Relaxed structures: Au(111) on TiO2(101) (rutile structure)

The metal film is strained to fit the substrate, and the learned potential PET-MAD placed it. DFT then relaxed the substrate's upper half and the film's two nearest planes, with the rest of the film rigid.

The substrate's slab alone (64 O and 32 Ti atoms), relaxed in r2SCAN+rVV10:
96
Lattice="-5.4516 9.1667 0 -5.4516 -9.1667 0 0 0 29.3767" pbc="T T F"
O -4.374 -5.907 5.5
O -7.1 -5.552 5.5
O -9.826 -1.323 5.5
O -4.374 -1.323 5.5
O -7.1 -0.968 5.5
O -1.648 -0.968 5.5
O -4.374 3.26 5.5
O -7.1 3.615 5.5
Ti -5.825 -6.633 6.308
Ti -3.099 -4.825 6.308
Ti -5.825 -2.05 6.308
Ti -8.551 -0.242 6.308
Ti -3.099 -0.242 6.308
Ti -5.825 2.533 6.308
Ti -3.099 4.341 6.308
Ti -5.825 7.117 6.308
O -4.751 -3.677 6.947
O -7.477 -3.198 6.947
O -2.025 -3.198 6.947
O -10.203 0.906 6.947
O -4.751 0.906 6.947
O -7.477 1.386 6.947
O -2.025 1.386 6.947
O -4.751 5.489 6.947
O -5.959 -5.957 7.987
O -5.959 -1.374 7.987
O -8.685 -0.917 7.987
O -3.234 -0.917 7.987
O -5.959 3.209 7.987
O -8.685 3.666 7.987
O -3.234 3.666 7.987
O -5.959 7.793 7.987
Ti -4.836 -4.426 8.648
Ti -7.561 -2.449 8.649
Ti -2.11 -2.449 8.649
Ti -10.287 0.157 8.648
Ti -4.836 0.157 8.648
Ti -7.561 2.135 8.649
Ti -2.11 2.135 8.649
Ti -4.836 4.74 8.648
O -6.348 -3.686 9.462
O -3.622 -3.189 9.462
O -6.348 0.897 9.462
O -0.896 0.897 9.462
O -9.074 1.395 9.462
O -3.622 1.395 9.462
O -6.348 5.48 9.462
O -3.622 5.978 9.462
O -4.813 -5.472 10.417
O -7.539 -1.403 10.417
O -2.087 -1.403 10.417
O -10.265 -0.889 10.417
O -4.813 -0.889 10.417
O -7.539 3.181 10.417
O -2.087 3.181 10.417
O -4.813 3.695 10.417
Ti -6.335 -4.74 11.237
Ti -9.06 -2.134 11.237
Ti -3.609 -2.134 11.237
Ti -6.335 -0.157 11.237
Ti -0.883 -0.157 11.237
Ti -9.06 2.449 11.237
Ti -3.609 2.449 11.237
Ti -6.335 4.426 11.237
O -5.208 -7.791 11.9
O -7.934 -3.667 11.9
O -2.482 -3.667 11.9
O -5.208 -3.208 11.9
O -7.934 0.917 11.9
O -2.482 0.917 11.9
O -5.208 1.375 11.9
O -5.208 5.959 11.9
O -3.692 -5.969 12.939
O -6.417 -5.489 12.939
O -9.143 -1.385 12.939
O -3.692 -1.385 12.939
O -6.417 -0.906 12.939
O -0.966 -0.906 12.939
O -3.692 3.198 12.939
O -6.417 3.677 12.939
Ti -5.341 -7.117 13.58
Ti -8.067 -4.341 13.58
Ti -2.616 -4.341 13.58
Ti -5.342 -2.533 13.58
Ti -8.067 0.242 13.58
Ti -2.616 0.242 13.58
Ti -5.341 2.05 13.58
Ti -5.342 6.633 13.58
O -4.068 -3.615 14.387
O -6.793 -3.26 14.387
O -9.519 0.968 14.387
O -4.068 0.968 14.387
O -6.793 1.324 14.387
O -1.342 1.324 14.387
O -4.068 5.552 14.387
O -6.793 5.907 14.387

The strained film alone (52 Au atoms), relaxed in r2SCAN+rVV10:
52
Lattice="-5.4516 9.1667 0 -5.4516 -9.1667 0 0 0 29.3767" pbc="T T F"
Au -6.205 -5.693 16.84
Au -3.269 -4.988 16.84
Au -8.302 -3.578 16.84
Au -5.366 -2.873 16.84
Au -2.431 -2.168 16.84
Au -7.463 -0.757 16.84
Au -4.528 -0.052 16.84
Au -1.592 0.653 16.84
Au -9.56 1.358 16.84
Au -6.624 2.063 16.84
Au -3.689 2.768 16.84
Au -5.785 4.884 16.84
Au -4.947 7.704 16.84
Au -5.768 -7.36 19.135
Au -4.929 -4.539 19.135
Au -7.026 -2.424 19.135
Au -4.091 -1.718 19.135
Au -1.155 -1.013 19.135
Au -9.123 -0.308 19.135
Au -6.187 0.397 19.135
Au -3.252 1.102 19.135
Au -8.284 2.512 19.135
Au -5.349 3.217 19.135
Au -2.413 3.923 19.135
Au -7.445 5.333 19.135
Au -4.51 6.038 19.135
Au -4.493 -6.196 21.402
Au -6.59 -4.081 21.402
Au -3.655 -3.375 21.402
Au -8.687 -1.965 21.402
Au -5.751 -1.26 21.402
Au -2.816 -0.555 21.402
Au -10.784 0.15 21.402
Au -7.848 0.855 21.402
Au -4.913 1.56 21.402
Au -1.977 2.266 21.402
Au -7.009 3.676 21.402
Au -4.074 4.381 21.402
Au -6.171 6.496 21.402
Au -6.171 -5.726 23.77
Au -3.235 -5.021 23.77
Au -8.267 -3.611 23.77
Au -5.332 -2.905 23.77
Au -2.396 -2.2 23.77
Au -7.429 -0.79 23.77
Au -4.493 -0.085 23.77
Au -1.558 0.62 23.77
Au -9.525 1.325 23.77
Au -6.59 2.031 23.77
Au -3.655 2.736 23.77
Au -5.751 4.851 23.77
Au -4.913 7.672 23.77
